Monoclinic Cu2ZnIn2Se2S3 from first principles

Cu2ZnIn2Se2S3 was derived from Cu2CdIn2Se5 (Cm; itself a constructed crystal) by replacing Cd by Zn, then replacing 60% of the Se by S in an ordered pattern.

How was it computed?
We optimised the atoms and lattice with plane-wave r2SCAN in our DFT code, keeping the symmetry. We then ran the hybrid HSE06 (our DFT code) on the result. For comparison we relaxed it with PBEsol (our DFT code).

Computing times, on virtual CPUs of a shared AMD EPYC server
Method | k-points | One run
r2SCAN (our DFT code) | 6×5×6 | 3.7 min on 1 CPU
r2SCAN (GPAW) | 6×5×6 | not given
PBEsol (our DFT code) | 6×5×6 | 2.1 min on 1 CPU
r2SCAN+D4 (our DFT code) | 6×5×6 | 2.3 min on 1 CPU
HSE06 (our DFT code) | 4×3×4 | 1.8 min on 2 CPUs
r2SCAN0 (our DFT code) | 4×3×4 | 2.8 min on 2 CPUs
One run is the wall time to compute the 10-atom cell from scratch, at fixed geometry with those k-points, plus any analysis of its bands, orbitals and charges, which differs between methods.

The formation energy's elemental references include the S8 molecule.

Where are the atoms?
The crystal is monoclinic (Cm). Its primitive cell in extended XYZ format, in Å:
10
Lattice="0.7514 -3.9055 0 -1.4824 -0.2852 -5.4001 9.7654 3.9039 0.0093" pbc="T T T"
Cu -1.345 -0.259 -5.259
Cu 5.409 -0.984 -4.153
S 7.582 -0.566 -3.624
S 3.81 -1.292 -2.528
S 0.781 0.15 -4.467
Se 0.253 -1.976 -1.223
Se 6.132 1.18 -0.091
Zn 1.558 -1.725 -3.236
In 7.685 1.479 -2.182
In 3.772 0.726 -1.017

What does the calculation predict?
Property | r2SCAN | HSE06 | PBEsol
Band gap (eV) | 0.12 | 0.83 | 0.00
Formation energy (eV/atom) | −0.664 | n/a | −0.514
Volume per atom (Å³) | 22.17 | n/a | 21.73
Bulk modulus (GPa) | n/a | n/a | 70

The r2SCAN gap is so narrow that the bands may be crossed or inverted. r2SCAN0 typically makes a semiconductor's gap 0.7 eV too wide. The hybrid r2SCAN0 in our DFT code disagrees on the band gap, giving 1.70 eV.

What is known of its stability?
At 0 K, PBEsol finds no imaginary vibration at the zone centre. Its r2SCAN energy of mixing from Cu2ZnIn2Se5 and Cu2ZnIn2S5 in the Cm structure is +7 meV/atom.